Relaxed point defects in AgAu3Sc4O8 (Pmma)

Each is one defect in a periodic cell, named by the atoms that it adds and removes. Nearby atoms may have rearranged, and its site needn't be the most stable one. Unless it was free, the lattice is the bulk crystal's, which may come from another functional.

Sc in place of one Au atom (Ag8Au23O64Sc33, charge +2), loosely relaxed in r2SCAN:
128
Lattice="0 -12.8972 0 0 -6.4486 -11.1706 12.2529 -6.4486 0" pbc="T T T"
O 11.229 -24.179 -10.239
O 7.149 -20.965 -10.243
Au 9.188 -20.964 -10.24
O 11.23 -20.976 -10.24
O 7.149 -17.73 -10.239
Au 9.19 -17.74 -10.241
O 11.226 -17.732 -10.245
O 7.148 -14.528 -10.24
Au 9.189 -14.516 -10.241
O 11.229 -14.516 -10.243
O 7.151 -11.283 -10.246
Au 9.188 -11.291 -10.241
Ag 3.062 -19.401 -9.371
O 5.141 -19.343 -9.316
Au 3.064 -16.18 -9.265
O 1.045 -16.139 -9.291
O 5.082 -16.14 -9.292
O 0.975 -12.906 -9.316
Ag 3.062 -12.855 -9.346
O 5.149 -12.905 -9.317
O 1.024 -9.676 -9.313
Au 3.062 -9.676 -9.31
O 5.101 -9.676 -9.314
O 0.983 -6.445 -9.314
Sc 6.123 -20.946 -8.381
Sc 12.242 -20.933 -8.383
Sc 6.155 -17.767 -8.39
Sc 12.251 -17.754 -8.38
Sc 6.135 -14.483 -8.384
Sc 6.126 -11.306 -8.38
Sc 12.22 -11.317 -8.391
Sc 0.002 -8.05 -8.38
O 11.228 -22.58 -7.456
O 7.148 -16.132 -7.457
Au 9.197 -16.128 -7.453
Au 9.179 -9.679 -7.453
O 11.288 -19.356 -7.433
O 7.073 -19.337 -7.42
Ag 9.183 -19.35 -7.433
O 11.237 -16.122 -7.443
O 7.091 -12.908 -7.433
Ag 9.196 -12.902 -7.432
O 11.306 -12.889 -7.419
O 7.14 -9.674 -7.445
O 4.969 -17.691 -6.511
Sc 3.062 -17.169 -6.546
O 1.037 -14.538 -6.5
Au 3.063 -14.455 -6.503
O 5.088 -14.538 -6.499
O 1.032 -11.287 -6.508
Au 3.063 -11.308 -6.513
O 5.093 -11.286 -6.508
O 1.039 -8.068 -6.511
O 5.085 -8.068 -6.511
Au 3.062 -8.019 -6.516
O 1.155 -4.794 -6.51
Sc 12.244 -19.339 -5.579
Sc 6.239 -16.115 -5.578
Sc 6.134 -12.89 -5.58
Sc 0 -9.675 -5.582
Sc 6.126 -9.675 -5.582
Sc 12.139 -9.666 -5.577
Sc 0.026 -6.458 -5.58
Sc 6.099 -6.458 -5.582
O 11.212 -20.962 -4.653
O 7.144 -17.747 -4.669
Au 9.187 -17.744 -4.666
O 11.225 -17.725 -4.66
O 7.166 -14.513 -4.653
Au 9.207 -14.505 -4.659
O 11.243 -14.506 -4.667
O 7.153 -11.277 -4.661
Au 9.19 -11.295 -4.666
O 11.234 -11.298 -4.668
O 7.135 -8.057 -4.668
Au 9.172 -8.055 -4.659
Au 3.062 -16.18 -3.812
O 5.087 -16.134 -3.769
O 1.038 -3.237 -3.769
O 0.976 -12.901 -3.738
Ag 3.063 -12.856 -3.709
O 5.151 -12.902 -3.738
O 1.026 -9.677 -3.725
Au 3.064 -9.677 -3.727
O 5.101 -9.677 -3.725
O 0.993 -6.451 -3.733
Ag 3.065 -6.499 -3.671
O 5.135 -6.451 -3.734
Sc 0.008 -14.488 -2.788
Sc 6.118 -14.488 -2.787
Sc 0 -11.307 -2.791
Sc 6.128 -11.307 -2.791
Sc 0.002 -8.048 -2.79
Sc 6.125 -8.049 -2.79
Sc 0.003 -4.864 -2.785
Sc 6.124 -4.863 -2.785
O 11.29 -19.353 -1.852
O 7.141 -16.126 -1.877
Au 9.186 -16.128 -1.872
O 11.23 -16.125 -1.859
O 7.089 -12.905 -1.852
Ag 9.191 -12.907 -1.854
O 11.292 -12.902 -1.854
O 7.151 -9.676 -1.859
Au 9.195 -9.678 -1.873
O 11.24 -9.677 -1.877
O 7.087 -6.453 -1.855
Ag 9.189 -6.46 -1.854
Au 3.063 -14.533 -0.953
O 5.092 -14.528 -0.931
O 1.029 -11.276 -0.92
Au 3.063 -11.283 -0.921
O 5.097 -11.276 -0.921
O 1.032 -8.081 -0.916
Au 3.063 -8.082 -0.903
O 5.093 -8.081 -0.918
O 1.03 -4.829 -0.928
Au 3.063 -4.833 -0.936
O 5.096 -4.829 -0.929
O 1.033 -1.631 -0.93
Sc 6.139 -16.126 -0.001
Sc 12.242 -16.126 -0.007
Sc 6.122 -12.903 -0.004
Sc 6.137 -9.677 -0.009
Sc 12.239 -9.679 0
Sc -0.001 -6.452 0
Sc 6.126 -6.452 -0.001
Sc 0.004 -0.005 -0.004

Au in place of one O atom (Ag8Au25O63Sc32, charge +1), loosely relaxed in r2SCAN:
128
Lattice="0 -12.8972 0 0 -6.4486 -11.1706 12.2529 -6.4486 0" pbc="T T T"
O 7.145 -20.975 -10.259
O 7.154 -14.51 -10.259
O 7.159 -11.273 -10.266
O 11.232 -24.158 -10.22
Au 9.175 -20.946 -10.247
O 11.209 -20.93 -10.244
O 7.145 -17.724 -10.247
Au 9.177 -17.722 -10.248
O 11.217 -17.711 -10.25
Au 9.187 -14.494 -10.237
O 11.223 -14.501 -10.227
Au 9.189 -11.275 -10.234
Ag 3.073 -19.351 -9.407
O 1.019 -16.052 -9.395
Au 3.071 -16.07 -9.414
Ag 3.067 -12.871 -9.387
Au 3.066 -9.686 -9.353
O 0.983 -6.448 -9.368
O 5.153 -19.359 -9.325
O 5.099 -16.104 -9.322
O 0.97 -12.871 -9.329
O 5.162 -12.885 -9.323
O 1.022 -9.662 -9.33
O 5.106 -9.691 -9.317
Sc 0.068 -17.72 -8.475
Sc 6.137 -20.952 -8.393
Sc 12.242 -20.886 -8.396
Sc 12.246 -17.731 -8.39
Sc 6.147 -14.475 -8.388
Sc 6.158 -11.311 -8.389
Sc 0.028 -8.04 -8.386
Sc 6.095 -17.755 -8.347
Ag 9.164 -19.335 -7.46
Au 9.161 -16.095 -7.464
O 11.2 -16.106 -7.473
O 7.159 -12.89 -7.456
O 7.198 -9.684 -7.46
Au 9.247 -9.693 -7.45
O 11.317 -22.59 -7.443
O 7.079 -19.382 -7.438
O 11.253 -19.309 -7.449
O 7.126 -16.093 -7.448
Ag 9.297 -12.851 -7.424
O 11.463 -12.808 -7.382
Au 2.263 -16.548 -6.691
O 5.131 -17.73 -6.531
O 5.079 -14.432 -6.524
O 0.993 -14.345 -6.494
Au 3.058 -14.106 -6.49
O 1.021 -11.262 -6.502
Au 3.079 -11.298 -6.503
O 5.12 -11.288 -6.511
Au 3.066 -8.532 -6.519
O 1.026 -8.279 -6.513
O 5.082 -8.171 -6.529
Au 2.748 -6.032 -6.459
Sc 6.057 -19.32 -5.613
Sc 12.192 -19.274 -5.571
Sc 12.143 -16.158 -5.576
Sc 6.034 -16.147 -5.615
Sc 6.211 -12.901 -5.59
Sc 6.19 -9.687 -5.585
Sc 12.1 -22.438 -5.517
Sc 0.099 -6.56 -5.54
O 11.339 -11.303 -4.762
O 7.108 -17.72 -4.664
O 7.15 -14.547 -4.671
Au 9.181 -14.501 -4.675
O 11.229 -14.493 -4.667
O 7.224 -11.278 -4.65
Au 9.27 -11.298 -4.715
O 7.128 -8.055 -4.67
Au 9.146 -8.026 -4.652
O 11.178 -20.892 -4.623
Au 9.132 -17.722 -4.642
O 11.168 -17.719 -4.613
O 5.17 -12.885 -3.762
Au 3.026 -16.09 -3.728
O 5.062 -16.114 -3.727
O 0.963 -12.868 -3.734
Ag 3.068 -12.858 -3.674
O 1.005 -9.666 -3.729
Au 3.057 -9.686 -3.698
O 5.105 -9.689 -3.74
O 0.979 -6.459 -3.679
O 5.137 -6.453 -3.732
O 0.978 -3.175 -3.726
Ag 3.066 -6.442 -3.595
Sc 0.015 -14.451 -2.763
Sc 6.113 -14.489 -2.809
Sc 12.243 -14.491 -2.772
Sc 0.01 -11.287 -2.778
Sc 6.132 -11.307 -2.796
Sc 6.114 -8.042 -2.802
Sc 6.113 -4.855 -2.803
Sc 0.001 -4.84 -2.798
O 7.129 -16.12 -1.874
Au 9.164 -16.112 -1.871
O 11.205 -16.108 -1.872
O 7.092 -12.903 -1.857
Ag 9.182 -12.886 -1.854
O 11.273 -12.875 -1.859
O 7.145 -9.669 -1.868
Au 9.181 -9.664 -1.874
O 11.221 -9.658 -1.878
O 7.085 -6.446 -1.861
Ag 9.178 -6.434 -1.855
O 11.273 -19.324 -1.843
Au 3.056 -14.503 -0.932
O 5.089 -14.514 -0.934
Au 3.056 -11.269 -0.933
O 5.093 -11.275 -0.935
O 1.013 -11.25 -0.915
O 1.011 -8.055 -0.928
Au 3.053 -8.056 -0.933
O 5.089 -8.071 -0.93
O 1.015 -4.802 -0.937
Au 3.052 -4.816 -0.933
O 5.084 -4.827 -0.929
O 1.016 -1.609 -0.917
Sc 12.239 -19.338 -0.014
Sc 6.113 -16.121 -0.015
Sc 12.204 -16.086 -0.024
Sc 6.127 -12.893 -0.002
Sc 12.244 -12.871 -0.011
Sc 6.132 -9.675 -0.001
Sc 12.215 -9.661 -0.007
Sc 6.12 -6.448 -0.013

Au in place of one O atom (Ag8Au25O63Sc32, charge -1), loosely relaxed in r2SCAN:
128
Lattice="0 -12.8972 0 0 -6.4486 -11.1706 12.2529 -6.4486 0" pbc="T T T"
Sc 6.1 -12.925 -11.151
Sc 6.092 -9.691 -11.16
Sc 6.08 -19.366 -11.149
Sc 6.116 -16.154 -11.143
O 11.156 -24.135 -10.399
O 7.129 -20.986 -10.252
Au 9.166 -20.934 -10.257
O 11.2 -20.894 -10.267
Au 9.172 -17.726 -10.259
O 11.208 -17.679 -10.277
O 11.203 -14.453 -10.286
Au 9.132 -11.285 -10.298
O 7.141 -17.757 -10.249
O 7.132 -14.542 -10.229
Au 9.168 -14.493 -10.25
O 7.113 -11.297 -10.234
O 0.977 -16.034 -9.508
Au 3.028 -16.106 -9.391
O 0.975 -12.834 -9.368
O 0.998 -9.616 -9.368
O 0.912 -6.368 -9.389
O 5.124 -19.362 -9.292
O 5.073 -16.148 -9.293
Ag 3.057 -12.858 -9.327
O 5.136 -12.919 -9.3
Au 3.042 -9.664 -9.337
O 5.085 -9.707 -9.305
Ag 3.018 -19.256 -9.214
Sc 12.022 -24.137 -8.516
Sc 12.243 -17.697 -8.417
Sc 6.1 -14.512 -8.357
Sc 0.085 -14.444 -8.416
Sc 6.108 -11.336 -8.357
Sc 6.122 -8.07 -8.371
Sc 0 -7.974 -8.419
Sc 6.146 -17.785 -8.329
O 11.193 -22.47 -7.516
Ag 9.19 -19.358 -7.471
O 11.28 -19.298 -7.494
O 7.174 -16.087 -7.476
Au 9.197 -16.08 -7.485
O 11.224 -16.074 -7.501
O 7.145 -9.731 -7.461
Au 9.166 -9.661 -7.495
O 7.108 -19.418 -7.432
O 7.126 -12.923 -7.442
Ag 9.257 -12.899 -7.38
O 11.394 -12.802 -7.378
Au 1.83 -17.131 -6.977
O 1.021 -11.222 -6.556
Au 3.103 -8.314 -6.612
O 1.049 -8.137 -6.617
O 5.266 -17.697 -6.528
Au 3.055 -14.457 -6.484
O 5.099 -14.53 -6.481
O 1.004 -14.364 -6.505
Au 3.07 -11.305 -6.52
O 5.118 -11.329 -6.481
O 5.153 -8.189 -6.528
Sc 12.076 -22.435 -5.603
Sc 12.225 -19.249 -5.629
Sc 6.155 -16.173 -5.585
Sc 12.232 -16.06 -5.631
Sc 6.186 -12.934 -5.575
Sc 6.167 -9.715 -5.57
Sc 6.042 -6.46 -5.581
Sc 0.36 -6.412 -5.604
Au 3.219 -5.802 -5.563
O 11.293 -14.407 -4.758
O 11.318 -11.272 -4.79
O 11.193 -20.845 -4.656
Au 9.192 -17.715 -4.654
O 11.221 -17.645 -4.688
Au 9.247 -14.462 -4.696
Au 9.263 -11.306 -4.717
O 7.153 -8.104 -4.657
Au 9.168 -8.029 -4.655
O 7.173 -17.765 -4.618
O 7.206 -14.535 -4.637
O 7.214 -11.312 -4.634
Au 3.052 -16.161 -3.796
Ag 3.075 -12.895 -3.764
O 0.981 -12.831 -3.784
O 1.023 -9.6 -3.761
O 0.984 -3.169 -3.791
O 5.117 -16.15 -3.723
O 5.172 -12.914 -3.744
Au 3.071 -9.651 -3.733
O 5.12 -9.701 -3.711
O 5.252 -6.5 -3.638
O 0.92 -6.406 -3.626
Ag 3.079 -6.627 -3.062
Sc 6.114 -14.518 -2.796
Sc 0.058 -14.433 -2.831
Sc 12.175 -14.424 -2.841
Sc 6.13 -11.333 -2.782
Sc 12.22 -11.252 -2.843
Sc 0.02 -11.247 -2.844
Sc 6.183 -8.071 -2.771
Sc 6.149 -4.891 -2.777
O 11.191 -16.084 -1.951
O 11.299 -19.3 -1.913
Au 9.16 -16.107 -1.888
O 11.225 -12.833 -1.85
Au 9.187 -9.665 -1.87
O 11.219 -9.6 -1.912
O 7.131 -16.13 -1.833
O 7.069 -12.925 -1.827
Ag 9.148 -12.881 -1.828
O 7.156 -9.722 -1.824
O 7.123 -6.477 -1.776
Ag 9.209 -6.446 -1.843
Au 3.046 -11.277 -0.952
O 1.012 -11.21 -0.976
O 0.996 -8.025 -0.965
O 1.001 -4.76 -0.956
O 1.019 -1.587 -0.953
Au 3.051 -14.5 -0.947
O 5.078 -14.537 -0.926
O 5.08 -11.295 -0.922
O 5.08 -8.112 -0.895
Au 3.039 -4.769 -0.889
O 5.076 -4.848 -0.909
Au 3.036 -8.146 -0.816
Sc 12.166 -16.047 -0.087
Sc 0.018 -12.85 -0.071
Sc 12.236 -12.844 -0.039
Sc 12.198 -9.623 -0.037

Au in place of one O atom (Ag8Au25O63Sc32, charge -3), loosely relaxed in r2SCAN:
128
Lattice="0 -12.8972 0 0 -6.4486 -11.1706 12.2529 -6.4486 0" pbc="T T T"
Sc 0.038 -19.291 -11.092
Sc 6.18 -19.315 -11.139
Sc 6.202 -16.121 -11.11
Sc 12.213 -16.121 -11.108
Sc 0.06 -12.955 -11.097
Sc 6.17 -12.927 -11.141
Sc 6.068 -9.671 -11.134
O 7.134 -21.004 -10.199
Au 9.256 -17.765 -10.156
O 11.272 -17.744 -10.168
Au 9.251 -14.481 -10.155
O 11.266 -14.506 -10.163
O 7.13 -11.239 -10.201
Au 9.144 -20.948 -10.082
O 7.253 -17.778 -10.137
O 7.248 -14.463 -10.139
Au 9.14 -11.294 -10.082
O 11.154 -24.205 -9.965
O 11.159 -20.935 -9.97
Ag 3.084 -18.595 -9.948
Ag 3.086 -13.643 -9.909
O 5.142 -19.341 -9.306
O 5.223 -16.121 -9.272
O 5.144 -12.901 -9.303
O 1.038 -9.675 -9.256
Au 3.061 -9.674 -9.254
O 5.082 -9.672 -9.257
O 1.012 -12.887 -9.237
O 1.011 -6.462 -9.241
Au 2.305 -16.124 -8.784
Sc 6.078 -20.915 -8.355
Sc 6.095 -17.731 -8.382
Sc 6.097 -14.512 -8.381
Sc 6.081 -11.326 -8.353
Sc 0.046 -14.413 -8.261
Sc 0.072 -11.304 -8.325
Sc 0.075 -8.045 -8.325
Sc 0.05 -4.934 -8.262
O 11.301 -22.572 -7.416
O 7.091 -19.362 -7.406
Ag 9.185 -19.334 -7.391
O 11.291 -19.324 -7.374
O 7.179 -16.122 -7.373
Au 9.217 -16.12 -7.386
O 11.261 -16.123 -7.396
O 7.094 -12.881 -7.406
Ag 9.188 -12.908 -7.392
O 11.295 -12.921 -7.375
O 7.158 -9.672 -7.419
Au 9.219 -9.673 -7.401
Au 3.061 -17.743 -6.482
O 5.093 -17.726 -6.483
Au 3.057 -14.499 -6.487
O 5.089 -14.519 -6.485
Au 3.057 -11.256 -6.459
O 5.088 -11.268 -6.472
Au 3.059 -8.091 -6.46
O 5.089 -8.078 -6.472
O 1.016 -14.473 -6.368
O 1.026 -11.275 -6.423
O 1.027 -8.075 -6.423
O 1.019 -4.875 -6.367
Sc 6.131 -16.121 -5.576
Sc 6.142 -12.893 -5.567
Sc 6.143 -6.453 -5.564
Sc 12.188 -19.332 -5.496
Sc 12.24 -16.124 -5.506
Sc 12.193 -12.913 -5.496
Sc 6.133 -9.674 -5.547
Sc 0 -3.226 -5.527
O 7.172 -11.282 -4.668
O 7.174 -8.066 -4.671
O 11.221 -20.993 -4.593
O 7.142 -17.717 -4.638
Au 9.176 -17.741 -4.641
O 11.207 -17.724 -4.601
O 7.14 -14.525 -4.639
Au 9.172 -14.501 -4.642
O 11.201 -14.521 -4.609
Au 9.194 -11.278 -4.644
O 11.22 -11.253 -4.593
Au 9.196 -8.072 -4.645
Ag 3.072 -12.987 -4.024
Ag 3.069 -6.403 -4.019
Au 3.065 -16.125 -3.709
O 5.089 -16.122 -3.727
O 0.961 -12.921 -3.726
O 5.177 -12.89 -3.737
O 1.014 -9.666 -3.667
O 5.159 -9.67 -3.67
O 5.181 -6.46 -3.733
O 0.954 -6.433 -3.72
O 1.04 -3.226 -3.691
Au 3.089 -9.66 -3.539
Sc 6.073 -14.479 -2.769
Sc 6.072 -4.866 -2.768
Sc 0.047 -14.493 -2.726
Sc 0.067 -11.313 -2.707
Sc 6.175 -11.302 -2.72
Sc 0.037 -8.033 -2.711
Sc 6.188 -8.044 -2.721
Sc 0.047 -4.854 -2.726
O 11.021 -16.129 -2.126
Au 9.037 -16.123 -1.971
O 7.15 -12.99 -1.862
Ag 9.22 -12.888 -1.85
O 7.272 -9.678 -1.919
Au 9.265 -9.675 -1.863
Ag 9.222 -6.454 -1.854
O 7.152 -6.353 -1.859
O 11.293 -19.425 -1.817
O 7.046 -16.12 -1.831
O 11.291 -12.814 -1.81
O 11.283 -9.672 -1.818
Au 2.975 -11.921 -1.548
Au 2.973 -7.393 -1.496
Au 3.058 -14.615 -0.867
O 5.094 -14.514 -0.889
O 5.405 -11.265 -0.876
O 5.409 -8.084 -0.882
O 5.093 -4.823 -0.889
Au 3.059 -4.707 -0.868
O 0.5 -11.096 -0.767
O 0.497 -8.257 -0.779
O 1.024 -4.787 -0.847
O 1.021 -1.651 -0.843
Au 2.889 -9.659 -0.24
Sc 11.529 -16.123 -0.135

Au in place of one O atom (Ag8Au25O63Sc32, charge -2, atomic moments summing to 0.8 μB), loosely relaxed in r2SCAN:
128
Lattice="0 -12.8972 0 0 -6.4486 -11.1706 12.2529 -6.4486 0" pbc="T T T"
Sc 12.237 -25.748 -11.111
Sc 6.195 -19.314 -11.133
Sc 6.178 -16.121 -11.105
Sc 12.24 -16.116 -11.124
Sc 0.023 -12.931 -11.114
Sc 6.152 -12.91 -11.137
Sc 6.08 -9.664 -11.129
O 7.154 -21.001 -10.197
Au 9.252 -17.749 -10.157
O 11.271 -17.726 -10.181
O 7.226 -14.46 -10.176
Au 9.234 -14.483 -10.171
O 11.252 -14.521 -10.175
O 7.129 -11.248 -10.207
Au 9.17 -20.96 -10.108
O 7.246 -17.758 -10.135
Au 9.145 -11.273 -10.106
O 11.163 -24.168 -10.003
O 11.197 -20.942 -10.026
Ag 3.083 -18.722 -9.946
Ag 3.09 -13.634 -9.701
O 5.153 -19.34 -9.302
O 5.221 -16.112 -9.259
O 1.009 -12.885 -9.269
O 5.145 -12.902 -9.298
O 1.047 -9.669 -9.27
Au 3.072 -9.667 -9.26
O 5.093 -9.668 -9.256
O 0.991 -6.454 -9.272
Au 2.34 -16.161 -8.68
Sc 6.095 -20.911 -8.35
Sc 6.097 -17.727 -8.372
Sc 6.121 -14.513 -8.373
Sc 0.042 -14.408 -8.273
Sc 0.075 -11.297 -8.338
Sc 6.09 -11.322 -8.348
Sc 0.074 -8.043 -8.34
Sc 0.025 -4.936 -8.274
O 11.307 -22.563 -7.433
O 7.094 -19.355 -7.398
Ag 9.186 -19.329 -7.401
O 11.291 -19.323 -7.398
O 7.184 -16.121 -7.368
Au 9.221 -16.12 -7.386
O 11.266 -16.121 -7.413
O 7.098 -12.88 -7.406
Ag 9.189 -12.906 -7.399
O 11.293 -12.92 -7.385
O 7.164 -9.673 -7.414
Au 9.225 -9.669 -7.406
O 5.09 -17.728 -6.471
Au 3.063 -14.485 -6.483
O 5.094 -14.515 -6.483
Au 3.062 -11.257 -6.456
O 5.093 -11.267 -6.471
O 5.095 -8.077 -6.471
Au 3.063 -17.769 -6.443
O 1.02 -14.463 -6.383
O 1.029 -11.275 -6.439
O 1.034 -8.072 -6.44
Au 3.066 -8.085 -6.444
O 1.023 -4.876 -6.383
Sc 6.131 -16.121 -5.568
Sc 6.152 -12.893 -5.561
Sc 6.142 -6.451 -5.562
Sc 12.177 -19.327 -5.512
Sc 12.241 -16.12 -5.529
Sc 12.209 -12.915 -5.515
Sc 6.14 -9.673 -5.546
Sc 0.007 -3.222 -5.538
O 7.165 -8.061 -4.653
O 11.215 -20.993 -4.614
O 7.144 -17.719 -4.628
Au 9.179 -17.735 -4.631
O 11.212 -17.712 -4.606
O 7.139 -14.527 -4.629
Au 9.17 -14.502 -4.644
O 11.201 -14.517 -4.632
O 7.166 -11.277 -4.648
Au 9.19 -11.276 -4.643
O 11.22 -11.259 -4.616
Au 9.189 -8.07 -4.643
Ag 3.065 -13.024 -4.031
Ag 3.06 -6.421 -3.914
Au 3.057 -16.128 -3.697
O 5.082 -16.125 -3.719
O 0.955 -12.927 -3.741
O 5.168 -12.895 -3.739
O 5.137 -9.664 -3.676
O 1.019 -9.648 -3.683
O 5.163 -6.453 -3.726
O 0.956 -6.434 -3.71
O 1.029 -3.23 -3.692
Au 3.081 -9.655 -3.58
Sc 6.068 -14.481 -2.764
Sc 6.085 -4.861 -2.767
Sc 0.08 -11.314 -2.73
Sc 6.146 -11.301 -2.716
Sc 0.009 -8.024 -2.744
Sc 6.165 -8.042 -2.733
Sc 0.005 -4.85 -2.743
Sc 0.021 -1.593 -2.742
O 11.051 -16.107 -2.086
Au 9.059 -16.119 -1.943
O 7.131 -12.977 -1.863
Ag 9.198 -12.883 -1.854
O 7.236 -9.652 -1.893
Au 9.24 -9.667 -1.852
Ag 9.2 -6.457 -1.858
O 11.276 -19.41 -1.844
O 7.058 -16.121 -1.827
O 11.271 -12.833 -1.817
O 11.267 -9.673 -1.818
O 7.123 -6.379 -1.844
Au 3.029 -11.887 -1.621
Au 3.072 -7.48 -1.371
Au 3.055 -14.57 -0.87
O 5.093 -14.511 -0.879
O 5.389 -11.265 -0.858
O 5.291 -8.071 -0.885
O 1.023 -4.814 -0.873
Au 3.055 -4.755 -0.88
O 5.084 -4.819 -0.89
O 1.015 -1.627 -0.862
O 0.55 -11.135 -0.795
O 0.654 -8.193 -0.835
Sc 11.668 -16.109 -0.144
Au 2.792 -9.778 -0.07

Au in place of one Sc atom (Ag8Au25O64Sc31, charge -2), relaxed in r2SCAN:
128
Lattice="0 -12.8972 0 0 -6.4486 -11.1706 12.2529 -6.4486 0" pbc="T T T"
Sc 12.246 -25.755 -11.167
O 7.096 -20.996 -10.26
O 7.089 -11.249 -10.26
Au 9.126 -20.896 -10.197
O 7.178 -17.75 -10.235
Au 9.214 -17.734 -10.237
O 11.24 -17.707 -10.24
O 7.177 -14.497 -10.235
Au 9.213 -14.516 -10.235
O 11.239 -14.541 -10.238
Au 9.115 -11.36 -10.19
O 11.092 -24.436 -10.078
O 11.109 -20.736 -10.102
Ag 3.07 -19.319 -9.317
O 5.162 -19.339 -9.317
O 5.173 -16.124 -9.335
O 0.99 -12.895 -9.319
Ag 3.069 -12.926 -9.316
O 5.16 -12.908 -9.316
O 1.021 -9.674 -9.304
Au 3.047 -9.674 -9.296
O 5.081 -9.673 -9.284
O 0.991 -6.453 -9.317
Au 3.143 -16.122 -9.198
O 1.165 -16.122 -8.948
Sc 6.124 -20.941 -8.38
Sc 6.138 -17.755 -8.379
Sc 12.252 -17.766 -8.382
Sc 0.004 -17.737 -8.397
Sc 0.004 -14.508 -8.4
Sc 6.138 -14.491 -8.38
Sc 6.121 -11.305 -8.379
Sc -0.001 -8.03 -8.381
O 11.21 -22.57 -7.431
O 7.095 -19.352 -7.434
Ag 9.197 -19.363 -7.439
O 11.29 -19.333 -7.422
O 7.155 -16.123 -7.437
Au 9.198 -16.123 -7.444
O 11.233 -16.123 -7.45
O 7.094 -12.893 -7.434
Ag 9.198 -12.886 -7.436
O 11.291 -12.914 -7.418
O 7.136 -9.674 -7.447
Au 9.181 -9.675 -7.442
Au 3.062 -17.744 -6.488
O 5.107 -17.726 -6.513
O 1.029 -14.505 -6.471
Au 3.062 -14.501 -6.486
O 5.107 -14.52 -6.513
O 1.035 -11.269 -6.514
Au 3.064 -11.284 -6.512
O 5.102 -11.278 -6.508
O 1.036 -8.079 -6.513
Au 3.065 -8.066 -6.513
O 5.104 -8.069 -6.509
O 1.03 -4.841 -6.47
Sc 0.011 -16.121 -5.593
Sc 6.127 -16.122 -5.586
Sc 12.242 -16.122 -5.58
Sc 0 -12.897 -5.587
Sc 6.126 -12.901 -5.587
Sc 6.126 -9.674 -5.587
Sc -0.001 -6.448 -5.586
Sc 6.126 -6.448 -5.586
O 11.217 -20.974 -4.658
O 7.145 -17.725 -4.658
Au 9.19 -17.744 -4.685
O 11.222 -17.738 -4.701
O 7.145 -14.519 -4.659
Au 9.19 -14.501 -4.684
O 11.223 -14.505 -4.702
O 7.149 -11.279 -4.664
Au 9.188 -11.283 -4.66
O 11.217 -11.267 -4.658
O 7.15 -8.069 -4.664
Au 9.189 -8.065 -4.66
O 0.96 -12.91 -3.751
O 0.961 -6.432 -3.754
Au 3.053 -16.123 -3.728
O 5.096 -16.123 -3.737
Ag 3.053 -12.884 -3.736
O 5.156 -12.892 -3.739
O 1.041 -9.673 -3.739
Au 3.072 -9.673 -3.728
O 5.116 -9.674 -3.726
Ag 3.054 -6.461 -3.738
O 5.158 -6.455 -3.738
O 1.018 -3.223 -3.721
Sc 12.242 -17.734 -2.774
Sc 0.001 -14.476 -2.788
Sc 6.109 -14.491 -2.793
Sc 12.247 -14.505 -2.774
Sc 6.129 -11.305 -2.793
Sc 6.131 -8.044 -2.793
Sc 0 -4.867 -2.79
Sc 6.111 -4.857 -2.792
O 11.084 -16.118 -2.22
Au 9.108 -16.12 -1.976
O 11.258 -19.347 -1.853
O 7.09 -12.908 -1.857
Ag 9.182 -12.927 -1.858
O 11.259 -12.893 -1.856
O 7.171 -9.675 -1.889
Au 9.205 -9.674 -1.877
O 11.23 -9.672 -1.867
O 7.09 -6.44 -1.856
Ag 9.181 -6.42 -1.855
O 7.077 -16.122 -1.838
O 1.154 -11.535 -1.084
O 1.163 -7.794 -1.096
Au 3.136 -11.362 -0.98
Au 3.14 -7.981 -0.982
Au 3.036 -14.513 -0.934
O 5.073 -14.496 -0.936
O 5.161 -11.25 -0.912
O 5.164 -8.1 -0.912
O 5.073 -4.851 -0.937
O 1.011 -4.804 -0.932
Au 3.037 -4.83 -0.937
O 1.01 -1.641 -0.93
Sc 6.128 -12.9 -0.001
Au 0.05 -9.685 -0.016
Sc 6.211 -9.675 0.001
Sc 0 -6.489 -0.002
Sc 6.125 -6.449 -0.001
Sc -0.001 -3.225 -0.001
Sc 6.041 -3.225 -0.003
